Relaxed structures: NaAgSc2Te2Se2

In NaAgSc2Te2Se2, one Ag atom in 4 was replaced by Mg, Ni or Zn. All runs used one cell of 32 atoms, in which the atoms and the lattice relaxed.

NaAgSc2Te2Se2 (P4/mmm), relaxed in PBE:
{"group": "P4/mmm", "cell": {"a": 5.737, "c": 5.907}, "sites": [["Ag", "1b", 0, 0, 0.5], ["Na", "1d", 0.5, 0.5, 0.5], ["Sc", "2f", 0, 0.5, 0], ["Se", "1a", 0, 0, 0], ["Se", "1c", 0.5, 0.5, 0], ["Te", "2e", 0, 0.5, 0.5]]}

Mg substituting for Ag in NaAgSc2Te2Se2 (P4/mmm), 1 in 4, relaxed in PBE:
{"group": "I4/mmm", "cell": {"a": 11.517, "c": 11.746}, "sites": [["Ag", "2b", 0, 0, 0.5], ["Ag", "4c", 0, 0.5, 0], ["Mg", "2a", 0, 0, 0], ["Na", "8h", 0.2499, 0.2499, 0], ["Sc", "16n", 0, 0.2515, 0.2509], ["Se", "4d", 0, 0.5, 0.25], ["Se", "4e", 0, 0, 0.2358], ["Se", "8f", 0.25, 0.25, 0.25], ["Te", "8i", 0, 0.2496, 0], ["Te", "8j", 0, 0.2474, 0.5]]}

Ni substituting for Ag in NaAgSc2Te2Se2 (P4/mmm), 1 in 4, spin-polarized, relaxed in PBE:
{"group": "I4/mmm", "cell": {"a": 11.427, "c": 11.726}, "sites": [["Ag", "2b", 0, 0, 0.5], ["Ag", "4c", 0, 0.5, 0], ["Na", "8h", 0.2496, 0.2496, 0.5], ["Ni", "2a", 0, 0, 0], ["Sc", "16n", 0, 0.2501, 0.2495], ["Se", "4d", 0, 0.5, 0.25], ["Se", "4e", 0, 0, 0.2323], ["Se", "8f", 0.25, 0.25, 0.25], ["Te", "8i", 0, 0.2346, 0], ["Te", "8j", 0, 0.2508, 0.5]]}

Zn substituting for Ag in NaAgSc2Te2Se2 (P4/mmm), 1 in 4, relaxed in PBE:
{"group": "I4/mmm", "cell": {"a": 11.467, "c": 11.78}, "sites": [["Ag", "2b", 0, 0, 0.5], ["Ag", "4c", 0, 0.5, 0], ["Na", "8h", 0.2497, 0.2497, 0.5], ["Sc", "16n", 0, 0.2506, 0.2509], ["Se", "4d", 0, 0.5, 0.25], ["Se", "4e", 0, 0, 0.2411], ["Se", "8f", 0.25, 0.25, 0.25], ["Te", "8i", 0, 0.2429, 0], ["Te", "8j", 0, 0.2502, 0.5], ["Zn", "2a", 0, 0, 0]]}
